Hf4Pt3Co (Pm)

Hf4Pt3Co was modelled from Hf4Pt3Pd (Pm; itself a constructed crystal) by replacing Pd by Co.

How was it computed?
Our DFT code relaxed the cell in r2SCAN, with our DFT code's soft PAW datasets, plane waves to 500 eV, Gaussian smearing of 0.1 eV. A copy was also relaxed with the hybrid HSE06 (our DFT code) and PBEsol (our DFT code).

Computing times, on virtual CPUs of a shared AMD EPYC server
Method | k-points | One run
r2SCAN (our DFT code) | 7×8×6 | 4 min on 1 CPU
PBEsol (our DFT code) | 7×8×6 | 2.6 min on 1 CPU
rMS-RPBEl (VASP) | 7×8×6 | not given
r2SCAN+rVV10 (our DFT code) | 7×8×6 | 2.4 min on 1 CPU
HSE06 (our DFT code) | 6×7×5 | 1.7 min on 8 CPUs
One run is the wall time to compute the 8-atom cell from scratch, at fixed geometry with those k-points, plus any analysis of its bands, orbitals and charges, which differs between methods.

The properties listed below are for a state with no moment on Co. HSE06 tends to make a metal's bands too wide and its moments too large, so a GGA is often nearer to measurement. The density of states is a broadened average over interpolated bands, and can be 20% or more from the value at the Fermi level itself.

What does the calculation predict?
Property | Method and value
Formation energy (eV/atom) | r2SCAN gives −0.967, HSE06 gives −0.961, PBEsol gives −0.922
Volume per atom (Å³) | r2SCAN gives 17.95, HSE06 gives 17.95, PBEsol gives 17.62
Bulk modulus (GPa) | r2SCAN gives 183, PBEsol gives 186
Density of states at E_F (states/eV per atom) | r2SCAN gives 0.54, HSE06 gives 0.47, PBEsol gives 0.56

It has no band gap in r2SCAN, and the states at the Fermi level are mainly Hf d. It has none in HSE06 either.

What is known of its stability?
At 0 K, PBEsol finds no imaginary vibration at the zone centre, though the machine-learned potential SevenNet-0 finds it unstable, with imaginary vibration in a supercell of 64 atoms (down to 34i cm⁻¹).

Where are the atoms?
The crystal is monoclinic (Pm). Its primitive cell in JSON:
{"lattice_angstrom": [[5.3567, 0.0, -0.014], [0.0, 4.215, 0.0], [-2.0588, 0.0, 6.3638]], "species": ["Co", "Hf", "Hf", "Hf", "Hf", "Pt", "Pt", "Pt"], "fractional": [[0.4691, 0.0, 0.8656], [0.9774, 0.0, 0.9924], [0.0061, 0.0, 0.5061], [0.5662, 0.5, 0.6524], [0.563, 0.5, 0.1287], [0.4724, 0.0, 0.3673], [0.1109, 0.5, 0.7802], [0.1, 0.5, 0.2725]]}